Relaxed structures from a DFT study of interstitial C at the 90° Shockley partial in Si (Fd-3m)

They can include metastable forms and reference structures, such as a clean host or a free molecule. Learned potentials proposed many of the starting structures, and made any amorphous part.

The defect in the dipole's cell (CSi576, charge -1, net moment 1 μB), relaxed in r2SCAN:
577
Lattice="18.8602 -18.9094 0.0129 21.0645 18.9094 -0.0214 0 0 15.3992" pbc="T T T"
Si 19.644 -16.15 0.017
Si 21.831 -15.353 0.019
Si 21.738 -12.997 0.014
Si 17.306 -12.191 0.012
Si 23.921 -12.174 0.014
Si 10.556 -9.856 0.005
Si 17.271 -9.826 0.011
Si 23.888 -9.837 0.011
Si 19.494 -9.045 0.013
Si 19.523 -6.684 0.016
Si 26.093 -6.736 0.003
Si 28.302 -6.016 0.023
Si 8.257 -5.886 0.006
Si 15.072 -5.888 0.006
Si 21.75 -5.895 0.016
Si 28.34 -3.704 0.027
Si 34.745 -3.562 0.018
Si 15.168 -3.523 0.007
Si 21.862 -3.535 0.022
Si 3.673 -2.761 0.018
Si 17.442 -2.75 0.011
Si 30.478 -2.832 0.03
Si 24.092 -2.735 0.023
Si 17.743 -0.401 0.02
Si 24.478 -0.393 0.039
Si 36.609 -0.392 0.016
Si 1.085 0.397 0.03
Si 19.983 0.4 0.008
Si 34.354 0.393 0.01
Si 27.078 2.648 0.005
Si 20.272 2.75 0.014
Si 7.344 2.789 0.003
Si 13.75 2.896 0.02
Si 29.4 3.394 -0.004
Si 22.528 3.536 0.015
Si 15.958 3.611 0.011
Si 29.392 5.799 -0.008
Si 16.019 5.947 0.01
Si 22.628 5.896 0.008
Si 18.228 6.72 0.005
Si 24.878 6.661 0.009
Si 24.899 9.032 0.002
Si 11.642 9.064 -0.01
Si 18.244 9.069 0.005
Si 13.841 9.848 0.021
Si 27.134 9.816 0.005
Si 20.454 9.855 -0.001
Si 13.8 12.187 0.044
Si 20.413 12.212 -0.004
Si 27.103 12.194 -0.003
Si 15.985 12.997 0.005
Si 22.625 12.994 -0.006
Si 22.527 15.353 -0.007
Si 18.062 16.158 0.002
Si 3.349 -0.4 0.08
Si 7.63 0.426 0.073
Si 13.349 0.615 0.267
Si 11.136 0.617 1.259
Si 30.851 0.305 1.748
Si 11.718 -3.423 1.807
Si 10.583 2.869 1.763
Si 16.332 -16.132 1.936
Si 18.533 -15.34 1.943
Si 18.43 -12.983 1.937
Si 25.028 -12.962 1.925
Si 13.947 -12.199 1.933
Si 20.635 -12.198 1.938
Si 13.918 -9.823 1.926
Si 20.597 -9.842 1.936
Si 27.187 -9.821 1.91
Si 29.409 -9.101 1.932
Si 9.435 -9.043 1.935
Si 16.152 -9.037 1.939
Si 22.803 -9.049 1.939
Si 29.392 -6.783 1.939
Si 16.175 -6.667 1.943
Si 22.825 -6.7 1.94
Si 9.435 -6.638 1.926
Si 18.419 -5.895 1.942
Si 25.038 -5.929 1.934
Si 11.686 -5.822 1.868
Si 25.123 -3.58 1.942
Si 4.83 -3.539 1.946
Si 18.519 -3.534 1.947
Si 33.644 -2.755 1.945
Si 14.056 -2.698 1.912
Si 20.767 -2.746 1.94
Si 21.024 -0.393 1.943
Si 33.188 -0.421 1.912
Si 23.285 0.387 1.908
Si 37.712 0.416 1.911
Si 23.635 2.731 1.932
Si 30.631 2.671 1.904
Si 4.08 2.759 1.934
Si 16.973 2.759 1.94
Si 25.942 3.465 1.923
Si 32.858 3.524 1.911
Si 6.231 3.605 1.907
Si 19.2 3.551 1.938
Si 12.717 3.731 1.924
Si 26.005 5.845 1.923
Si 19.301 5.908 1.93
Si 32.786 5.893 1.913
Si 12.739 6.038 1.931
Si 28.272 6.599 1.931
Si 14.952 6.748 1.933
Si 21.528 6.697 1.928
Si 8.346 6.766 1.865
Si 28.277 9.007 1.924
Si 14.949 9.077 1.936
Si 21.556 9.058 1.925
Si 23.784 9.84 1.922
Si 17.146 9.865 1.926
Si 17.101 12.211 1.921
Si 23.753 12.206 1.921
Si 19.297 13 1.92
Si 25.977 13.003 1.921
Si 19.194 15.353 1.913
Si 21.385 16.145 1.914
Si 21.079 18.506 1.919
Si 31.553 -5.921 1.979
Si 31.483 -3.568 2.017
Si 27.348 -2.868 1.967
Si 7.054 -2.708 1.955
Si 14.53 -0.37 2.012
Si 4.479 0.411 2.002
Si 16.747 0.405 1.966
Si 27.8 -0.539 2.069
Si 6.792 -0.341 2.108
C 29.478 -0.216 2.865
Si 11.236 -0.341 3.467
Si 9.473 3.683 3.699
Si 26.084 -9.084 3.845
Si 12.78 -9.025 3.844
Si 12.791 -6.627 3.825
Si 34.776 -3.565 3.846
Si 10.657 -2.648 3.755
Si 24.285 -0.422 3.846
Si 36.643 -0.392 3.82
Si 26.515 0.313 3.826
Si 1.099 0.404 3.847
Si 34.387 0.402 3.756
Si 13.691 2.784 3.83
Si 34.036 2.756 3.835
Si 22.531 3.54 3.849
Si 36.249 3.563 3.842
Si 22.635 5.903 3.849
Si 9.455 6.007 3.767
Si 31.621 6.641 3.842
Si 24.887 6.673 3.839
Si 18.234 9.049 3.846
Si 24.914 9.05 3.841
Si 20.445 9.842 3.849
Si 27.156 9.847 3.839
Si 20.406 12.199 3.843
Si 27.147 12.242 3.838
Si 16 12.994 3.845
Si 22.616 12.984 3.843
Si 22.512 15.342 3.838
Si 18.089 16.157 3.836
Si 19.652 -16.146 3.869
Si 21.837 -15.345 3.871
Si 15.09 -12.984 3.858
Si 21.737 -12.995 3.864
Si 17.308 -12.198 3.864
Si 23.928 -12.201 3.86
Si 10.55 -9.867 3.858
Si 23.886 -9.86 3.86
Si 17.271 -9.835 3.861
Si 19.493 -9.055 3.862
Si 26.077 -6.76 3.861
Si 19.519 -6.696 3.863
Si 28.296 -6.078 3.87
Si 15.053 -5.865 3.866
Si 21.74 -5.907 3.864
Si 8.32 -5.806 3.859
Si 28.29 -3.78 3.893
Si 21.837 -3.552 3.862
Si 15.125 -3.489 3.874
Si 8.308 -3.391 3.853
Si 3.65 -2.769 3.861
Si 24.062 -2.775 3.862
Si 17.417 -2.738 3.874
Si 3.332 -0.408 3.869
Si 17.708 -0.388 3.934
Si 13.433 0.427 3.906
Si 19.971 0.402 3.891
Si 27.03 2.64 3.861
Si 20.276 2.753 3.862
Si 7.3 2.891 3.858
Si 29.403 3.311 3.866
Si 15.907 3.558 3.859
Si 29.391 5.747 3.858
Si 15.997 5.91 3.855
Si 18.211 6.697 3.853
Si 11.649 6.771 3.855
Si 11.642 9.089 3.86
Si 13.848 9.847 3.856
Si 13.817 12.18 3.86
Si 30.421 -2.913 4.038
Si 7.707 0.601 4.124
Si 29.725 -0.716 4.62
Si 9.909 0.607 5.129
Si 10.451 2.851 5.632
Si 11.707 -3.432 5.742
Si 27.578 -0.665 5.655
Si 33.438 -0.416 5.705
Si 37.74 0.409 5.74
Si 8.36 6.743 5.718
Si 16.323 -16.143 5.792
Si 18.526 -15.351 5.797
Si 18.424 -12.993 5.792
Si 25.027 -12.948 5.799
Si 13.948 -12.199 5.78
Si 20.63 -12.208 5.792
Si 20.586 -9.855 5.791
Si 13.918 -9.824 5.769
Si 27.195 -9.835 5.765
Si 22.791 -9.07 5.786
Si 29.403 -9.079 5.799
Si 9.43 -9.047 5.781
Si 16.153 -9.042 5.783
Si 29.397 -6.76 5.812
Si 16.179 -6.676 5.781
Si 22.8 -6.727 5.791
Si 9.431 -6.646 5.782
Si 25.006 -5.969 5.788
Si 31.604 -6.02 5.826
Si 18.422 -5.902 5.787
Si 11.678 -5.829 5.763
Si 4.815 -3.557 5.777
Si 25.041 -3.641 5.801
Si 18.526 -3.543 5.787
Si 27.241 -2.952 5.797
Si 33.702 -2.783 5.776
Si 7.024 -2.711 5.769
Si 14.015 -2.692 5.824
Si 20.774 -2.75 5.79
Si 21.049 -0.398 5.8
Si 4.32 0.405 5.821
Si 23.284 0.398 5.784
Si 23.616 2.745 5.777
Si 30.649 2.662 5.832
Si 4.085 2.77 5.784
Si 16.959 2.754 5.789
Si 19.195 3.544 5.783
Si 25.904 3.501 5.759
Si 32.869 3.518 5.776
Si 6.241 3.626 5.803
Si 12.665 3.583 5.758
Si 12.709 5.928 5.764
Si 19.299 5.904 5.778
Si 25.988 5.871 5.767
Si 32.79 5.889 5.767
Si 28.252 6.625 5.757
Si 14.919 6.706 5.775
Si 21.53 6.688 5.775
Si 14.934 9.049 5.777
Si 21.555 9.05 5.771
Si 28.267 9.022 5.76
Si 17.14 9.834 5.769
Si 23.784 9.828 5.768
Si 17.106 12.18 5.757
Si 23.748 12.194 5.764
Si 19.299 12.992 5.767
Si 25.97 12.987 5.762
Si 19.204 15.348 5.759
Si 21.397 16.145 5.766
Si 21.128 18.513 5.763
Si 31.588 -3.703 5.877
Si 6.528 -0.376 5.882
Si 16.586 0.412 5.859
Si 14.265 -0.331 5.955
Si 31.231 0.352 6.062
Si 9.812 -0.373 7.315
Si 10.404 -2.681 7.599
Si 26.673 0.325 7.609
Si 34.501 0.368 7.622
Si 9.469 3.672 7.591
Si 9.445 5.994 7.645
Si 19.656 -16.148 7.721
Si 21.841 -15.348 7.722
Si 15.078 -12.992 7.711
Si 21.746 -12.991 7.717
Si 17.299 -12.199 7.716
Si 23.929 -12.164 7.716
Si 10.549 -9.864 7.709
Si 17.264 -9.834 7.714
Si 23.9 -9.823 7.714
Si 19.488 -9.051 7.715
Si 12.785 -9.049 7.695
Si 26.106 -9.045 7.691
Si 12.813 -6.663 7.675
Si 19.513 -6.691 7.718
Si 26.121 -6.707 7.709
Si 8.255 -5.884 7.705
Si 15.068 -5.892 7.708
Si 21.738 -5.904 7.717
Si 28.336 -5.948 7.729
Si 28.371 -3.607 7.738
Si 34.806 -3.623 7.677
Si 8.18 -3.511 7.698
Si 15.167 -3.525 7.71
Si 21.833 -3.545 7.724
Si 3.676 -2.763 7.718
Si 17.441 -2.75 7.714
Si 24.062 -2.76 7.722
Si 17.744 -0.4 7.726
Si 24.386 -0.411 7.675
Si 36.72 -0.405 7.67
Si 1.109 0.4 7.741
Si 19.986 0.401 7.717
Si 27.018 2.68 7.668
Si 34.024 2.71 7.703
Si 7.343 2.787 7.704
Si 20.271 2.752 7.711
Si 13.751 2.894 7.72
Si 29.335 3.424 7.688
Si 22.527 3.537 7.708
Si 15.959 3.612 7.709
Si 36.234 3.554 7.7
Si 29.364 5.82 7.686
Si 16.019 5.949 7.704
Si 22.626 5.897 7.704
Si 31.61 6.645 7.687
Si 11.651 6.734 7.686
Si 18.23 6.72 7.703
Si 24.876 6.662 7.7
Si 24.896 9.032 7.697
Si 11.646 9.054 7.695
Si 18.245 9.068 7.7
Si 13.855 9.811 7.714
Si 27.133 9.812 7.691
Si 20.457 9.85 7.698
Si 13.833 12.137 7.735
Si 20.416 12.206 7.694
Si 27.101 12.192 7.69
Si 16.017 12.95 7.684
Si 22.628 12.989 7.693
Si 22.531 15.348 7.692
Si 18.104 16.139 7.686
Si 30.589 -2.874 7.814
Si 3.364 -0.401 7.786
Si 7.626 0.424 7.775
Si 13.351 0.613 7.969
Si 31.141 -0.618 8.237
Si 11.137 0.615 8.958
Si 33.308 -0.599 9.373
Si 11.718 -3.421 9.508
Si 10.584 2.866 9.463
Si 16.336 -16.142 9.635
Si 18.535 -15.342 9.642
Si 18.431 -12.986 9.637
Si 25.029 -12.963 9.627
Si 13.9 -12.252 9.631
Si 20.636 -12.196 9.638
Si 13.894 -9.859 9.626
Si 20.6 -9.84 9.636
Si 27.186 -9.824 9.613
Si 16.134 -9.058 9.639
Si 29.404 -9.103 9.629
Si 9.43 -9.039 9.633
Si 22.807 -9.041 9.639
Si 29.395 -6.785 9.639
Si 16.165 -6.682 9.644
Si 22.831 -6.691 9.639
Si 9.433 -6.635 9.625
Si 18.411 -5.903 9.644
Si 25.044 -5.91 9.633
Si 11.685 -5.82 9.568
Si 25.131 -3.558 9.642
Si 4.827 -3.543 9.648
Si 33.739 -2.889 9.615
Si 14.057 -2.696 9.613
Si 20.764 -2.747 9.65
Si 21.05 -0.395 9.646
Si 27.557 -0.429 9.613
Si 23.324 0.388 9.627
Si 37.724 0.407 9.612
Si 23.629 2.737 9.63
Si 4.083 2.757 9.637
Si 16.977 2.764 9.641
Si 32.736 3.385 9.611
Si 25.925 3.475 9.628
Si 6.233 3.604 9.609
Si 19.206 3.552 9.641
Si 12.718 3.727 9.624
Si 32.725 5.801 9.608
Si 19.302 5.91 9.633
Si 25.995 5.854 9.622
Si 12.742 6.032 9.632
Si 28.254 6.629 9.628
Si 14.956 6.738 9.634
Si 21.532 6.694 9.632
Si 8.346 6.763 9.566
Si 28.267 9.026 9.62
Si 14.958 9.063 9.64
Si 21.556 9.056 9.628
Si 23.785 9.834 9.625
Si 17.153 9.855 9.628
Si 17.112 12.199 9.626
Si 23.751 12.202 9.624
Si 19.306 12.992 9.621
Si 25.976 12.997 9.62
Si 19.204 15.342 9.615
Si 21.392 16.142 9.616
Si 21.089 18.503 9.624
Si 31.594 -6.038 9.687
Si 31.581 -3.723 9.73
Si 18.515 -3.539 9.652
Si 27.348 -2.79 9.661
Si 7.05 -2.71 9.657
Si 14.535 -0.369 9.716
Si 4.476 0.409 9.713
Si 16.753 0.408 9.673
Si 30.38 2.648 9.666
Si 6.789 -0.343 9.814
Si 29.768 0.344 9.803
Si 11.236 -0.341 11.166
Si 34.283 0.342 11.384
Si 9.474 3.679 11.399
Si 26.089 -9.067 11.543
Si 12.778 -9.025 11.542
Si 12.792 -6.626 11.523
Si 10.656 -2.647 11.455
Si 36.58 -0.406 11.478
Si 33.999 2.709 11.509
Si 13.693 2.784 11.531
Si 36.22 3.537 11.524
Si 9.455 6.003 11.466
Si 31.612 6.642 11.538
Si 24.915 9.045 11.547
Si 27.153 9.849 11.545
Si 27.144 12.244 11.542
Si 22.614 12.983 11.548
Si 22.506 15.341 11.546
Si 18.095 16.152 11.536
Si 19.653 -16.147 11.568
Si 21.838 -15.344 11.571
Si 15.073 -13.006 11.55
Si 21.739 -12.993 11.563
Si 17.295 -12.208 11.558
Si 23.93 -12.195 11.56
Si 10.55 -9.866 11.552
Si 23.892 -9.851 11.559
Si 17.267 -9.843 11.558
Si 19.491 -9.055 11.56
Si 19.523 -6.695 11.562
Si 26.088 -6.738 11.558
Si 28.3 -6.031 11.555
Si 15.054 -5.864 11.566
Si 21.747 -5.898 11.563
Si 8.319 -5.805 11.56
Si 28.328 -3.721 11.569
Si 34.798 -3.598 11.577
Si 15.127 -3.488 11.575
Si 21.855 -3.541 11.566
Si 8.306 -3.39 11.553
Si 30.48 -2.889 11.63
Si 3.646 -2.772 11.566
Si 17.42 -2.737 11.577
Si 24.082 -2.747 11.568
Si 3.318 -0.411 11.581
Si 17.728 -0.387 11.636
Si 24.354 -0.396 11.579
Si 26.609 0.324 11.615
Si 1.077 0.398 11.566
Si 13.433 0.427 11.606
Si 20.002 0.4 11.601
Si 27.001 2.672 11.583
Si 20.285 2.751 11.566
Si 7.301 2.888 11.559
Si 29.323 3.437 11.612
Si 22.542 3.533 11.563
Si 15.91 3.559 11.562
Si 29.36 5.827 11.576
Si 15.998 5.912 11.562
Si 22.638 5.898 11.555
Si 18.212 6.7 11.559
Si 24.891 6.665 11.552
Si 11.648 6.765 11.552
Si 11.642 9.082 11.556
Si 18.232 9.054 11.557
Si 13.857 9.814 11.569
Si 20.445 9.842 11.554
Si 13.835 12.135 11.589
Si 20.403 12.2 11.553
Si 16.009 12.968 11.558
Si 7.708 0.599 11.827
Si 29.952 -0.62 11.911
Si 9.911 0.607 12.829
Si 10.452 2.851 13.332
Si 11.707 -3.431 13.44
Si 27.91 -0.592 13.414
Si 33.434 -0.42 13.416
Si 37.635 0.393 13.448
Si 8.359 6.743 13.415
Si 16.308 -16.147 13.477
Si 18.516 -15.355 13.487
Si 18.421 -12.994 13.486
Si 25.026 -12.949 13.497
Si 13.951 -12.194 13.473
Si 20.628 -12.204 13.488
Si 13.922 -9.82 13.464
Si 20.593 -9.846 13.487
Si 27.193 -9.835 13.46
Si 22.8 -9.052 13.483
Si 29.4 -9.076 13.487
Si 9.431 -9.045 13.48
Si 16.156 -9.039 13.48
Si 29.389 -6.758 13.493
Si 16.184 -6.673 13.479
Si 22.823 -6.701 13.488
Si 9.432 -6.645 13.48
Si 31.589 -5.996 13.511
Si 18.428 -5.898 13.485
Si 25.032 -5.919 13.482
Si 11.679 -5.827 13.461
Si 31.545 -3.677 13.539
Si 4.814 -3.558 13.479
Si 25.113 -3.573 13.495
Si 18.537 -3.539 13.487
Si 27.333 -2.867 13.494
Si 33.672 -2.781 13.476
Si 7.023 -2.712 13.47
Si 14.015 -2.691 13.522
Si 20.788 -2.745 13.494
Si 21.093 -0.396 13.514
Si 4.319 0.404 13.522
Si 23.346 0.39 13.529
Si 31.263 0.395 13.463
Si 23.63 2.739 13.497
Si 30.65 2.692 13.475
Si 4.083 2.769 13.483
Si 16.962 2.754 13.49
Si 19.198 3.544 13.485
Si 25.916 3.488 13.509
Si 32.869 3.528 13.453
Si 6.24 3.626 13.501
Si 12.665 3.585 13.458
Si 12.709 5.93 13.465
Si 19.3 5.904 13.481
Si 25.993 5.862 13.488
Si 32.796 5.897 13.457
Si 28.246 6.649 13.492
Si 14.919 6.706 13.486
Si 21.531 6.687 13.479
Si 14.932 9.048 13.499
Si 21.556 9.049 13.475
Si 28.264 9.037 13.476
Si 17.135 9.844 13.484
Si 23.784 9.826 13.472
Si 17.095 12.193 13.488
Si 23.748 12.193 13.468
Si 19.289 13.001 13.476
Si 25.97 12.986 13.466
Si 19.187 15.36 13.477
Si 21.383 16.148 13.474
Si 21.06 18.51 13.468
Si 6.527 -0.377 13.583
Si 16.589 0.412 13.555
Si 14.266 -0.33 13.652
Si 9.815 -0.373 15.014
Si 30.039 -0.542 15.148
Si 10.405 -2.682 15.298
Si 9.469 3.675 15.29
Si 9.445 5.998 15.343
Si 15.087 -12.978 15.405
Si 26.09 -9.065 15.386
Si 12.792 -9.041 15.391
Si 12.816 -6.659 15.371
Si 8.182 -3.512 15.397
Si 26.86 0.274 15.391
Si 34.035 2.756 15.386
Si 36.247 3.566 15.387
Si 11.65 6.742 15.383
Si 31.629 6.657 15.384
